Relaxed structures from a DFT study of a C vacancy near the interface of SiO2 on 4H-SiC(11-20)

They can include metastable forms and reference structures, such as a clean host or a free molecule. Learned potentials proposed many of the starting structures, and made any amorphous part.

A periodic cell (C79H4O57Si106, charge +1, net moment 1 μB), relaxed in HSE06:
246
Lattice="10.6618 0 0 0 10.0772 0 0.455 0.5969 26.1351" pbc="T T T"
C 8.119 2.129 0.541
Si 2.821 0.169 0.615
C 2.843 2.091 0.587
C 6.437 9.533 0.617
Si 8.135 0.227 0.724
Si 4.585 5.204 0.728
C 4.564 7.091 0.668
Si 6.356 7.635 0.67
C 1.098 9.528 0.749
Si 1.041 2.654 0.764
Si 6.347 2.742 0.773
C 0.949 4.55 0.793
C 6.349 4.611 0.833
Si 9.936 5.369 0.799
C 10.065 7.237 0.757
Si 1.188 7.686 0.907
Si 9.034 2.745 2.138
Si 0.14 0.194 2.208
Si 5.477 0.163 2.158
Si 3.714 2.684 2.177
C 3.696 4.568 2.249
C 7.282 7.123 2.234
Si 9.058 7.785 2.24
C 3.701 9.631 2.188
C 9.036 9.673 2.242
C 0.135 2.076 2.263
C 5.477 2.05 2.262
C 9.038 4.635 2.282
Si 1.926 5.182 2.295
Si 7.26 5.239 2.317
Si 3.735 7.728 2.251
C 1.998 7.051 2.398
Si 2.828 0.187 3.719
C 2.806 2.076 3.734
C 8.147 2.099 3.725
C 1.059 9.623 3.746
C 6.389 9.629 3.734
Si 8.164 0.211 3.766
Si 1.032 2.709 3.781
Si 6.362 2.695 3.78
C 1.028 4.591 3.832
C 6.357 4.585 3.821
Si 4.587 5.217 3.782
Si 9.917 5.226 3.812
C 4.618 7.116 3.786
C 9.926 7.128 3.795
Si 1.04 7.737 3.835
Si 6.392 7.743 3.772
Si 0.202 0.234 5.251
Si 5.486 0.182 5.276
C 0.14 2.091 5.315
C 5.467 2.072 5.311
Si 3.694 2.709 5.273
Si 9.014 2.704 5.29
C 3.686 4.6 5.32
C 9.023 4.587 5.336
Si 7.247 5.217 5.34
C 7.264 7.116 5.317
Si 3.706 7.736 5.316
Si 9.037 7.737 5.322
C 3.706 9.622 5.262
C 9.086 9.632 5.335
Si 1.909 5.225 5.359
C 1.902 7.165 5.399
Si 2.818 0.226 6.749
Si 8.134 0.173 6.842
C 2.801 2.088 6.818
C 8.126 2.062 6.831
C 4.585 7.104 6.845
Si 6.362 7.725 6.847
C 6.355 9.616 6.823
Si 1.022 2.688 6.858
Si 6.347 2.689 6.851
C 1.019 4.574 6.883
C 6.354 4.576 6.866
Si 4.581 5.209 6.858
Si 9.903 5.191 6.872
C 9.889 7.094 6.871
Si 0.981 7.677 6.963
C 3.62 9.609 8.328
C 10.799 1.996 8.375
C 5.453 2.057 8.384
Si 3.683 2.684 8.379
Si 9.009 2.661 8.379
C 3.688 4.569 8.389
C 9.022 4.553 8.396
Si 1.913 5.181 8.42
Si 7.24 5.191 8.402
C 1.92 7.083 8.435
C 7.237 7.087 8.385
Si 3.688 7.716 8.373
Si 9 7.704 8.407
C 8.985 9.591 8.384
Si 5.441 10.245 8.355
Si 10.751 10.162 8.448
C 2.783 2.043 9.894
C 8.113 2.049 9.917
Si 1.01 2.655 9.948
Si 6.335 2.675 9.937
C 1.018 4.547 9.942
C 6.351 4.563 9.933
Si 4.577 5.195 9.931
Si 9.908 5.186 9.931
C 4.578 7.092 9.896
C 9.913 7.084 9.925
Si 6.351 7.713 9.918
C 6.315 9.604 9.901
Si 2.779 10.232 9.91
Si 8.096 10.237 9.926
Si 1.022 7.7 9.964
C 1.01 9.59 9.95
Si 3.661 2.666 11.434
C 7.267 7.091 11.439
Si 3.692 7.697 11.432
C 3.662 9.588 11.44
C 8.987 9.605 11.448
C 5.435 2.052 11.473
C 10.761 2.061 11.502
Si 8.991 2.676 11.463
C 3.688 4.548 11.457
C 9.023 4.563 11.454
Si 1.921 5.185 11.486
Si 7.246 5.193 11.468
C 1.92 7.079 11.472
Si 9.036 7.717 11.466
Si 5.425 10.238 11.451
Si 10.759 10.244 11.488
C 2.722 2.02 12.903
C 4.639 7.022 12.895
C 8.073 2.033 12.988
Si 6.319 2.674 13.035
C 1.069 4.604 13.049
C 6.368 4.557 13.014
Si 4.587 5.145 13.007
Si 9.939 5.215 12.972
C 9.943 7.098 13.001
Si 1.062 7.726 13.022
Si 6.371 7.726 12.955
C 0.985 9.603 13.006
C 6.288 9.616 12.977
Si 2.751 10.219 12.982
Si 8.066 10.213 12.987
Si 1.005 2.708 13.062
Si 3.557 2.582 14.43
Si 8.965 2.718 14.44
Si 3.848 7.671 14.396
C 9.024 4.598 14.472
Si 7.274 5.289 14.495
C 7.248 7.149 14.497
C 2.066 7.194 14.533
Si 9.007 7.688 14.526
C 3.7 9.512 14.475
C 8.972 9.544 14.461
Si 10.681 10.205 14.511
C 5.344 2.03 14.557
C 10.71 2.025 14.586
C 3.713 4.484 14.583
Si 1.983 5.314 14.6
Si 5.429 10.211 14.571
H 8.479 9.921 15.364
H 2.859 2.066 15.622
O 4.749 7.26 15.727
O 0.948 5.048 15.819
O 6.418 4.994 15.85
O 9.688 6.91 15.842
O 3.04 9.475 15.778
O 6.188 9.458 15.817
O 5.46 2.677 15.851
Si 10.005 5.303 15.91
O 0.545 9.448 15.854
O 8.448 2.326 15.959
O 0.325 2.428 15.968
Si 4.977 4.265 15.988
Si 6.283 7.815 15.973
Si 1.774 8.4 15.962
Si 9.68 2.798 16.935
O 9.59 4.415 17.207
O 4.349 4.587 17.422
O 6.93 7.494 17.425
O 1.659 7.614 17.352
O 9.697 2.067 18.335
Si 7.153 8.123 18.919
Si 4.542 4.282 18.99
Si 1.714 7.803 18.955
O 8.593 8.874 18.979
O 5.841 9.046 19.146
O 3.287 8.054 19.232
O 3.999 2.818 19.303
O 0.608 8.922 19.344
O 6.104 4.341 19.366
O 3.72 10.443 19.632
O 1.383 6.485 19.841
Si 9.319 2.124 19.903
O 3.724 5.332 19.874
Si 4.397 9.028 19.864
Si 9.819 9.217 20.001
O 7.772 2.483 20.122
O 7.191 7.085 20.146
Si 3.308 1.75 20.262
O 1.719 1.996 20.271
O 9.669 0.67 20.456
Si 6.879 3.712 20.64
O 10.174 3.207 20.732
Si 2.456 5.716 20.789
Si 0.994 2.991 21.312
O 7.738 4.879 21.333
O 1.744 4.414 21.404
O 9.727 8.426 21.399
O 4.59 8.655 21.423
Si 7.176 6.363 21.59
O 3.734 1.791 21.817
O 5.83 3.241 21.751
O 3.021 6.614 22.017
O 5.661 6.373 22.171
Si 4.407 7.372 22.385
Si 5.018 2.22 22.673
O 8.11 7.02 22.735
O 1.018 2.325 22.799
Si 8.995 8.365 22.826
O 5.917 0.942 23.016
O 8.007 9.59 23.165
Si 7.209 0.677 23.941
O 4.399 7.886 23.916
O 8.1 2.034 23.963
O 4.553 2.925 24.041
O 10.138 8.285 23.981
O 10.057 3.791 24.079
Si 0.873 3.149 24.173
O 2.235 4.037 24.367
O 7.608 4.568 24.465
Si 8.663 3.316 24.765
Si 3.657 3.683 25.124
Si 3.97 8.354 25.383
Si 10.321 8.987 25.412
O 6.502 10.488 25.407
Si 7.785 5.804 25.524
O 7.463 7.422 25.488
O 0.992 9.954 25.545
O 3.885 9.991 25.487
O 0.78 2.463 25.645
O 4.332 5.105 25.552
O 9.178 10.125 25.553
H 6.028 2.9 25.746
O 9.391 5.661 25.706
O 2.489 7.747 25.737
H 1.928 5.547 26.058

A periodic cell (C79H4O57Si106), relaxed in HSE06:
246
Lattice="10.6618 0 0 0 10.0772 0 0.455 0.5969 26.1351" pbc="T T T"
C 8.133 2.145 0.541
Si 2.839 0.183 0.609
C 2.856 2.109 0.584
C 6.459 9.547 0.62
Si 8.155 0.24 0.733
Si 4.597 5.22 0.734
C 4.578 7.107 0.669
Si 6.372 7.65 0.679
C 1.112 9.548 0.737
Si 1.054 2.674 0.771
Si 6.36 2.757 0.779
C 0.963 4.569 0.797
C 6.361 4.626 0.837
Si 9.948 5.386 0.809
C 10.078 7.255 0.761
Si 1.201 7.706 0.921
Si 9.048 2.76 2.146
Si 0.162 0.212 2.205
Si 5.504 0.177 2.165
Si 3.727 2.701 2.181
C 3.707 4.585 2.249
C 7.293 7.137 2.239
C 3.729 9.649 2.171
C 9.058 9.689 2.243
C 0.149 2.097 2.259
C 5.491 2.065 2.261
C 9.049 4.651 2.286
Si 1.938 5.205 2.307
Si 7.271 5.254 2.326
Si 3.748 7.747 2.258
Si 9.072 7.802 2.253
C 2.01 7.073 2.41
Si 2.849 0.2 3.701
C 2.817 2.094 3.726
C 8.161 2.108 3.723
C 1.081 9.647 3.711
C 6.422 9.643 3.737
Si 8.209 0.219 3.788
Si 1.042 2.736 3.784
Si 6.376 2.706 3.784
C 1.04 4.62 3.838
C 6.363 4.598 3.823
Si 4.593 5.237 3.79
Si 9.927 5.243 3.823
C 4.623 7.135 3.791
C 9.935 7.144 3.803
Si 6.402 7.759 3.782
Si 1.049 7.768 3.857
C 3.733 9.643 5.234
Si 5.496 0.19 5.27
Si 0.345 0.262 5.293
C 0.151 2.121 5.298
C 5.475 2.083 5.304
Si 3.701 2.731 5.273
Si 9.03 2.707 5.289
C 3.683 4.625 5.317
C 9.025 4.59 5.337
Si 7.255 5.225 5.346
C 7.272 7.126 5.322
Si 9.054 7.75 5.343
Si 3.695 7.763 5.325
Si 1.902 5.268 5.383
C 1.879 7.222 5.448
C 9.15 9.644 5.357
Si 2.715 0.25 6.649
Si 8.151 0.162 6.847
C 2.812 2.115 6.801
C 8.13 2.054 6.824
Si 6.353 2.684 6.848
C 4.579 7.109 6.846
Si 6.356 7.726 6.849
C 6.358 9.615 6.817
Si 1.027 2.69 6.85
C 1.014 4.577 6.89
C 6.352 4.573 6.865
Si 4.579 5.215 6.86
Si 9.9 5.189 6.88
C 9.867 7.07 6.889
Si 0.919 7.786 7.067
C 0.148 1.93 8.347
C 3.568 9.609 8.284
Si 5.407 10.234 8.333
C 5.449 2.047 8.376
Si 9.025 2.623 8.372
Si 3.679 2.675 8.363
C 9.019 4.524 8.398
C 3.684 4.561 8.388
Si 1.905 5.175 8.425
Si 7.237 5.173 8.403
C 7.216 7.067 8.392
Si 3.659 7.716 8.366
Si 8.975 7.686 8.411
C 8.955 9.567 8.404
Si 10.774 10.006 8.398
C 1.909 7.054 8.462
C 2.778 2.024 9.883
C 8.105 2.029 9.913
Si 0.998 2.613 9.924
Si 6.329 2.656 9.928
C 1.007 4.513 9.941
C 6.341 4.546 9.933
Si 4.566 5.184 9.924
Si 9.901 5.163 9.927
C 4.56 7.082 9.895
C 9.901 7.062 9.932
Si 6.33 7.701 9.914
C 6.286 9.591 9.894
Si 2.754 10.21 9.888
Si 8.077 10.215 9.92
Si 1.017 7.678 9.98
C 0.994 9.563 9.983
Si 3.649 2.646 11.42
C 7.252 7.073 11.439
Si 3.676 7.679 11.428
C 3.644 9.57 11.431
Si 5.406 10.219 11.44
C 5.424 2.033 11.468
C 10.748 2.038 11.498
Si 8.981 2.654 11.456
C 3.678 4.528 11.454
C 9.011 4.542 11.456
Si 1.908 5.157 11.481
Si 7.235 5.176 11.462
C 1.908 7.049 11.489
Si 9.022 7.698 11.463
C 8.967 9.584 11.452
Si 10.745 10.22 11.486
C 2.709 2.001 12.896
C 4.625 7.003 12.896
Si 6.356 7.708 12.949
C 8.059 2.013 12.988
Si 6.305 2.654 13.026
C 6.355 4.538 13.013
Si 4.574 5.126 12.999
Si 9.926 5.195 12.967
C 9.928 7.078 13.004
Si 1.048 7.706 13.024
C 0.968 9.584 13.017
C 6.272 9.598 12.973
Si 2.734 10.198 12.97
Si 8.052 10.193 12.982
Si 0.99 2.685 13.05
C 1.055 4.581 13.051
Si 3.542 2.563 14.418
Si 8.952 2.698 14.435
Si 3.834 7.653 14.393
C 9.01 4.579 14.473
Si 7.26 5.271 14.489
C 7.234 7.132 14.496
C 2.053 7.176 14.54
Si 8.993 7.67 14.522
C 3.686 9.495 14.468
C 8.957 9.526 14.462
Si 10.667 10.184 14.512
C 5.329 2.013 14.551
C 10.697 2.005 14.582
C 3.699 4.465 14.58
Si 1.968 5.294 14.595
Si 5.414 10.193 14.56
H 8.463 9.902 15.366
H 2.849 2.051 15.616
O 4.735 7.247 15.731
O 5.452 2.66 15.847
O 0.935 5.034 15.821
O 6.405 4.979 15.849
O 9.671 6.893 15.845
O 6.172 9.445 15.814
O 3.021 9.465 15.771
Si 9.991 5.287 15.904
O 0.525 9.432 15.864
O 8.44 2.308 15.961
O 0.317 2.414 15.964
Si 4.966 4.246 15.977
Si 6.27 7.802 15.966
Si 1.759 8.387 15.957
Si 9.674 2.785 16.928
O 9.58 4.401 17.207
O 4.343 4.57 17.417
O 6.921 7.491 17.424
O 1.653 7.609 17.357
O 9.698 2.06 18.334
Si 7.15 8.122 18.913
Si 4.543 4.29 18.986
Si 1.71 7.811 18.954
O 8.59 8.874 18.979
O 5.841 9.047 19.147
O 3.28 8.069 19.235
O 4.001 2.832 19.325
O 0.603 8.931 19.343
O 6.105 4.354 19.364
O 3.735 10.455 19.637
O 1.382 6.497 19.848
Si 9.32 2.129 19.899
O 3.725 5.35 19.859
Si 4.399 9.034 19.867
Si 9.815 9.221 20.003
O 7.775 2.498 20.118
O 7.19 7.088 20.144
Si 3.316 1.756 20.278
O 1.725 1.99 20.283
O 9.659 0.674 20.459
Si 6.88 3.724 20.638
O 10.182 3.209 20.727
Si 2.461 5.724 20.785
Si 0.999 2.995 21.316
O 7.741 4.889 21.333
O 1.753 4.416 21.39
O 9.731 8.432 21.401
O 4.591 8.658 21.424
Si 7.179 6.373 21.593
O 5.828 3.251 21.744
O 3.743 1.79 21.831
O 3.026 6.617 22.016
O 5.664 6.379 22.171
Si 4.41 7.378 22.392
Si 5.029 2.232 22.682
O 8.112 7.037 22.732
O 1.026 2.34 22.803
Si 9.002 8.378 22.833
O 5.937 0.961 23.02
O 8.019 9.609 23.161
O 4.4 7.892 23.919
Si 7.229 0.697 23.95
O 8.118 2.055 23.959
O 4.566 2.948 24.041
O 10.145 8.297 23.983
O 10.07 3.81 24.076
Si 0.886 3.17 24.179
O 2.251 4.055 24.358
O 7.626 4.587 24.468
Si 8.679 3.334 24.776
Si 3.669 3.702 25.131
Si 3.981 8.368 25.392
Si 10.336 9.002 25.418
O 6.521 10.505 25.41
O 4.347 5.125 25.55
Si 7.799 5.818 25.535
O 7.478 7.437 25.49
O 1.01 9.966 25.529
O 3.898 10.006 25.473
O 0.795 2.484 25.645
O 9.196 10.146 25.55
H 6.045 2.921 25.746
O 9.406 5.676 25.711
O 2.501 7.762 25.747
H 1.942 5.572 26.064

A periodic cell (C79H4O57Si106, charge -1, net moment 1 μB), relaxed in HSE06:
246
Lattice="10.6618 0 0 0 10.0772 0 0.455 0.5969 26.1351" pbc="T T T"
C 8.101 2.148 0.54
Si 2.794 0.186 0.635
C 2.823 2.113 0.593
C 6.415 9.552 0.625
Si 8.116 0.241 0.736
Si 4.566 5.224 0.747
C 4.544 7.112 0.677
Si 6.338 7.654 0.687
Si 1.022 2.678 0.784
Si 6.326 2.759 0.789
C 0.934 4.574 0.801
C 6.331 4.629 0.842
Si 9.918 5.389 0.815
C 10.044 7.258 0.762
C 1.07 9.555 0.756
Si 1.167 7.713 0.932
Si 0.125 0.214 2.238
Si 5.445 0.179 2.173
Si 3.693 2.703 2.199
Si 9.018 2.762 2.155
C 7.263 7.139 2.239
C 3.671 9.655 2.197
C 9.016 9.692 2.237
C 0.118 2.099 2.266
C 5.456 2.067 2.265
C 3.678 4.589 2.256
C 9.022 4.654 2.287
Si 1.908 5.21 2.318
Si 7.244 5.257 2.334
Si 3.71 7.753 2.274
Si 9.041 7.806 2.259
C 1.975 7.079 2.415
C 2.79 2.098 3.743
C 8.127 2.11 3.718
C 6.356 9.644 3.723
Si 2.796 0.202 3.755
Si 8.132 0.217 3.772
Si 1.011 2.733 3.799
Si 6.349 2.708 3.79
C 1.019 4.622 3.842
C 6.338 4.6 3.825
Si 4.568 5.241 3.8
Si 9.907 5.247 3.827
C 4.593 7.137 3.796
C 9.909 7.146 3.799
Si 6.366 7.763 3.785
C 1.029 9.655 3.755
Si 1.021 7.78 3.876
Si 0.183 0.234 5.346
Si 5.46 0.189 5.287
C 0.121 2.123 5.298
C 5.462 2.083 5.311
Si 3.688 2.726 5.293
Si 9.015 2.709 5.285
C 3.67 4.624 5.324
C 9.007 4.591 5.333
Si 7.24 5.226 5.347
C 7.245 7.121 5.315
Si 3.672 7.771 5.342
Si 9.021 7.754 5.336
C 3.696 9.647 5.28
C 9.019 9.642 5.294
Si 1.889 5.276 5.388
C 1.866 7.224 5.449
Si 2.747 0.219 6.801
Si 8.133 0.157 6.831
C 2.823 2.112 6.82
C 8.126 2.053 6.821
Si 1.029 2.678 6.845
C 4.579 7.107 6.849
Si 6.352 7.727 6.85
C 6.35 9.614 6.822
Si 6.354 2.683 6.852
C 1.016 4.574 6.887
C 6.351 4.572 6.867
Si 4.578 5.215 6.862
Si 9.903 5.194 6.868
C 9.866 7.067 6.866
Si 0.919 7.833 7.074
Si 0.217 9.963 8.235
C 0.166 1.93 8.335
C 5.469 2.045 8.386
Si 9.05 2.616 8.358
Si 3.697 2.675 8.365
C 9.031 4.522 8.391
C 3.7 4.558 8.394
Si 1.921 5.176 8.415
Si 7.253 5.175 8.396
C 7.233 7.069 8.386
Si 3.686 7.716 8.381
Si 8.998 7.696 8.389
C 3.685 9.603 8.36
C 9.003 9.573 8.361
Si 5.457 10.228 8.364
C 1.936 7.045 8.452
C 2.801 2.02 9.889
C 8.134 2.027 9.908
Si 1.018 2.605 9.902
Si 6.358 2.655 9.924
C 1.027 4.51 9.935
C 6.365 4.544 9.934
Si 4.59 5.182 9.921
Si 9.924 5.164 9.911
C 4.594 7.076 9.904
C 9.926 7.063 9.916
Si 6.363 7.703 9.912
C 1.032 9.568 9.932
C 6.355 9.591 9.907
Si 2.795 10.204 9.896
Si 8.141 10.212 9.893
Si 1.044 7.687 9.954
Si 3.674 2.643 11.415
Si 9.011 2.652 11.441
C 9.039 4.541 11.448
C 7.285 7.071 11.439
Si 3.704 7.679 11.425
Si 9.056 7.698 11.445
C 3.685 9.568 11.446
C 9.014 9.583 11.437
Si 5.449 10.217 11.437
Si 10.79 10.216 11.442
C 5.452 2.032 11.469
C 10.777 2.035 11.489
C 3.702 4.525 11.454
Si 1.931 5.157 11.466
Si 7.264 5.174 11.455
C 1.935 7.051 11.478
C 2.738 1.998 12.897
C 4.656 7.001 12.896
Si 6.388 7.707 12.942
C 8.088 2.011 12.978
Si 1.018 2.682 13.036
Si 6.334 2.652 13.019
C 6.382 4.536 13.011
C 1.083 4.579 13.043
Si 4.601 5.124 12.991
Si 9.954 5.194 12.954
C 9.959 7.076 12.995
Si 1.079 7.707 13.007
C 1.003 9.583 12.995
C 6.311 9.596 12.975
Si 2.769 10.195 12.97
Si 8.091 10.19 12.962
Si 3.571 2.561 14.414
Si 8.98 2.696 14.42
Si 3.864 7.651 14.388
C 8.991 9.523 14.448
C 5.359 2.011 14.55
C 9.038 4.577 14.464
Si 7.287 5.269 14.483
C 7.265 7.13 14.495
C 2.081 7.175 14.533
Si 9.024 7.668 14.508
C 3.718 9.493 14.473
Si 10.699 10.183 14.486
C 10.722 2.003 14.572
C 3.727 4.464 14.576
Si 1.995 5.292 14.582
Si 5.449 10.191 14.556
H 8.496 9.903 15.348
H 2.883 2.053 15.616
O 4.763 7.243 15.73
O 5.48 2.661 15.847
O 0.964 5.032 15.814
O 6.433 4.979 15.847
O 9.7 6.892 15.838
O 0.561 9.44 15.845
O 6.203 9.442 15.816
O 3.06 9.454 15.782
O 8.461 2.31 15.949
Si 10.02 5.286 15.89
Si 1.786 8.387 15.945
O 0.339 2.406 15.961
Si 4.992 4.247 15.967
Si 6.298 7.799 15.958
Si 9.694 2.786 16.914
O 9.609 4.401 17.198
O 4.364 4.573 17.408
O 6.934 7.485 17.427
O 1.658 7.619 17.353
O 9.696 2.065 18.327
Si 1.7 7.824 18.947
Si 7.147 8.118 18.912
Si 4.541 4.308 18.979
O 8.58 8.882 18.988
O 5.836 9.039 19.147
O 3.262 8.104 19.244
O 3.964 2.868 19.336
O 0.589 8.937 19.34
O 6.101 4.352 19.371
O 3.77 10.486 19.64
O 3.735 5.391 19.839
O 1.379 6.507 19.841
Si 9.32 2.142 19.89
Si 4.397 9.049 19.872
Si 9.806 9.233 20.007
O 7.776 2.509 20.122
O 7.185 7.085 20.146
Si 3.309 1.771 20.285
O 1.713 1.972 20.29
O 9.655 0.688 20.456
Si 6.872 3.726 20.648
O 10.185 3.226 20.711
Si 2.466 5.736 20.771
Si 0.997 3 21.311
O 7.725 4.894 21.346
O 1.772 4.412 21.359
O 9.723 8.448 21.406
O 4.582 8.67 21.429
Si 7.167 6.38 21.6
O 5.816 3.249 21.746
O 3.725 1.808 21.84
O 3.019 6.625 22.009
O 5.652 6.396 22.18
Si 4.395 7.393 22.403
Si 5.011 2.242 22.696
O 8.104 7.046 22.73
O 1.006 2.36 22.802
Si 8.986 8.393 22.837
O 5.914 0.966 23.024
O 7.994 9.62 23.149
O 4.367 7.91 23.925
Si 7.208 0.701 23.959
O 8.089 2.064 23.958
O 4.544 2.963 24.047
O 10.125 8.313 23.987
O 10.04 3.813 24.073
Si 0.86 3.183 24.185
O 2.23 4.062 24.356
O 7.598 4.594 24.469
Si 8.65 3.34 24.786
Si 3.641 3.705 25.146
Si 3.948 8.378 25.407
Si 10.299 9.011 25.432
O 6.486 10.504 25.407
Si 7.768 5.821 25.546
O 7.442 7.44 25.491
O 0.96 9.986 25.546
O 3.863 10.015 25.493
O 9.141 10.143 25.542
O 0.767 2.496 25.647
O 4.318 5.13 25.556
O 9.376 5.679 25.713
O 2.463 7.777 25.747
H 6.015 2.928 25.751
H 1.915 5.576 26.07

A periodic cell (C79H4O57Si106, charge -2), relaxed in HSE06:
246
Lattice="10.6618 0 0 0 10.0772 0 0.455 0.5969 26.1351" pbc="T T T"
C 2.855 2.04 0.609
C 8.139 2.083 0.563
C 6.46 9.489 0.639
Si 2.834 0.113 0.653
C 4.58 7.044 0.665
Si 6.376 7.59 0.692
Si 8.165 0.173 0.769
Si 1.049 2.586 0.824
Si 6.364 2.693 0.81
C 0.958 4.482 0.812
Si 4.597 5.156 0.754
Si 9.951 5.312 0.834
C 10.078 7.182 0.764
C 1.115 9.476 0.8
C 6.363 4.564 0.853
Si 1.205 7.633 0.92
Si 5.497 0.113 2.193
Si 3.726 2.628 2.22
Si 9.06 2.686 2.191
C 7.303 7.074 2.238
C 3.724 9.583 2.196
Si 0.183 0.115 2.331
C 0.151 2.003 2.305
C 5.495 2.001 2.281
C 3.711 4.513 2.259
C 9.055 4.582 2.302
Si 1.933 5.113 2.327
Si 7.282 5.192 2.345
Si 3.741 7.682 2.264
Si 9.083 7.736 2.275
C 9.066 9.617 2.269
C 2.012 6.979 2.38
C 6.428 9.592 3.737
Si 2.827 0.12 3.76
Si 8.223 0.15 3.834
C 2.825 2.021 3.756
C 8.174 2.046 3.752
Si 6.394 2.647 3.808
C 1.034 4.499 3.841
C 6.374 4.539 3.829
Si 4.604 5.179 3.796
Si 9.939 5.175 3.846
C 4.643 7.074 3.772
C 9.941 7.078 3.812
Si 1.07 7.701 3.843
Si 6.406 7.712 3.781
C 1.093 9.555 3.835
Si 1.029 2.598 3.87
Si 5.502 0.145 5.276
C 5.488 2.039 5.32
Si 9.078 2.625 5.332
Si 3.715 2.676 5.298
C 9.03 4.53 5.348
C 3.713 4.557 5.315
Si 1.932 5.169 5.343
C 1.959 7.026 5.321
C 7.257 7.076 5.317
Si 3.707 7.714 5.298
Si 9.03 7.727 5.343
C 3.769 9.594 5.251
C 0.174 1.983 5.404
Si 7.263 5.183 5.351
C 9.074 9.586 5.384
Si 0.443 10.017 5.837
Si 2.73 0.228 6.687
Si 0.944 7.776 6.728
C 2.83 2.125 6.832
Si 4.578 5.211 6.85
C 4.58 7.101 6.837
Si 6.35 7.728 6.836
C 6.34 9.612 6.838
C 8.123 2.05 6.859
Si 1.025 2.694 6.882
Si 6.356 2.678 6.856
C 1.02 4.582 6.878
C 6.349 4.569 6.873
Si 9.899 5.187 6.871
C 9.863 7.044 6.867
Si 8.126 10.225 6.851
Si 10.691 0.241 8.267
C 1.869 7.169 8.338
Si 3.644 7.764 8.327
C 3.61 9.645 8.311
Si 5.403 10.26 8.34
C 5.443 2.078 8.393
C 10.753 2.139 8.44
Si 3.675 2.721 8.358
Si 8.992 2.707 8.395
C 3.671 4.612 8.389
C 8.991 4.585 8.405
Si 7.229 5.223 8.391
Si 1.891 5.259 8.375
C 7.222 7.112 8.383
Si 8.998 7.742 8.374
C 8.93 9.622 8.423
Si 2.733 10.275 9.847
C 2.757 2.093 9.885
C 8.082 2.081 9.932
Si 0.982 2.735 9.938
Si 6.316 2.707 9.924
C 1.011 4.624 9.935
C 6.328 4.599 9.931
Si 4.555 5.242 9.907
Si 9.894 5.235 9.908
C 4.547 7.133 9.875
C 9.894 7.127 9.915
Si 0.994 7.78 9.87
Si 6.323 7.755 9.889
C 6.278 9.64 9.909
C 0.961 9.663 9.861
Si 8.06 10.262 9.91
Si 3.632 2.711 11.406
Si 8.971 2.717 11.445
C 3.664 4.596 11.449
C 9.004 4.606 11.448
Si 7.228 5.236 11.444
C 1.892 7.146 11.427
C 7.246 7.132 11.426
Si 3.664 7.752 11.391
Si 9.018 7.765 11.432
C 3.624 9.64 11.418
C 8.964 9.65 11.446
Si 5.388 10.279 11.425
Si 10.742 10.292 11.411
C 5.406 2.095 11.471
C 10.74 2.114 11.505
Si 1.9 5.254 11.451
C 2.698 2.067 12.895
Si 9.919 5.262 12.947
C 4.616 7.069 12.873
Si 6.349 7.772 12.922
Si 2.723 10.264 12.946
C 8.048 2.077 12.989
Si 6.294 2.715 13.013
Si 0.982 2.755 13.037
C 6.346 4.601 13.007
C 1.05 4.656 13.033
Si 4.566 5.192 12.978
C 9.921 7.143 12.986
Si 1.039 7.781 12.97
C 0.957 9.654 12.972
C 6.264 9.661 12.964
Si 8.046 10.257 12.963
Si 3.534 2.628 14.406
Si 8.944 2.762 14.425
Si 3.827 7.719 14.362
C 8.95 9.591 14.449
C 5.32 2.075 14.542
C 9.003 4.644 14.464
Si 7.25 5.335 14.473
C 2.045 7.243 14.503
C 7.228 7.196 14.48
Si 8.989 7.735 14.497
C 3.677 9.559 14.451
Si 10.661 10.249 14.47
Si 5.406 10.255 14.54
C 10.691 2.072 14.574
C 3.693 4.532 14.573
Si 1.959 5.363 14.566
H 8.464 9.967 15.355
H 2.853 2.125 15.616
O 4.724 7.31 15.711
O 5.456 2.724 15.838
O 6.397 5.05 15.843
O 0.931 5.105 15.804
O 9.662 6.959 15.834
O 0.525 9.495 15.828
O 3.02 9.521 15.762
O 6.157 9.507 15.808
Si 9.986 5.354 15.882
Si 6.26 7.864 15.939
Si 1.754 8.446 15.919
O 8.438 2.379 15.962
O 0.317 2.468 15.963
Si 4.961 4.306 15.959
Si 9.678 2.853 16.917
O 9.589 4.469 17.198
O 1.656 7.664 17.325
O 4.351 4.6 17.418
O 6.905 7.546 17.407
O 9.701 2.129 18.329
Si 1.726 7.811 18.923
Si 7.148 8.142 18.902
Si 4.548 4.273 18.975
O 8.598 8.878 18.985
O 3.302 8.046 19.215
O 5.848 9.077 19.168
O 4.016 2.804 19.295
O 0.619 8.921 19.346
O 6.106 4.327 19.367
O 3.689 10.436 19.626
O 1.4 6.484 19.804
Si 9.332 2.145 19.895
O 3.727 5.311 19.872
Si 4.394 9.034 19.864
Si 9.83 9.222 20.003
O 7.782 2.486 20.131
O 7.185 7.081 20.112
Si 3.32 1.752 20.271
O 1.735 2.019 20.287
O 9.69 0.684 20.424
Si 6.878 3.709 20.649
O 10.183 3.212 20.747
Si 2.46 5.72 20.775
Si 1.001 3 21.34
O 7.738 4.889 21.315
O 1.735 4.434 21.402
O 9.75 8.449 21.407
O 4.578 8.665 21.422
Si 7.179 6.375 21.569
O 3.772 1.77 21.813
O 5.837 3.236 21.761
O 3.023 6.628 21.992
O 5.661 6.386 22.138
Si 4.407 7.379 22.392
Si 5.042 2.204 22.7
O 8.125 7.03 22.694
O 1.04 2.321 22.809
Si 9.015 8.368 22.842
O 5.955 0.935 23.026
O 8.019 9.587 23.153
O 4.404 7.873 23.914
Si 7.239 0.663 23.98
O 8.128 2.017 23.972
O 10.152 8.273 23.989
O 4.557 2.899 24.052
O 10.076 3.752 24.092
Si 0.893 3.123 24.214
O 2.262 4 24.368
O 7.635 4.536 24.476
Si 8.688 3.285 24.818
Si 3.667 3.637 25.171
Si 3.979 8.319 25.407
O 6.523 10.452 25.422
O 7.48 7.374 25.489
Si 10.328 8.949 25.454
O 3.891 9.955 25.491
O 4.353 5.061 25.559
Si 7.8 5.756 25.563
O 0.982 9.931 25.587
O 9.17 10.081 25.557
O 0.802 2.423 25.664
O 9.408 5.605 25.727
O 2.49 7.716 25.713
H 6.056 2.867 25.765
H 1.94 5.48 26.079
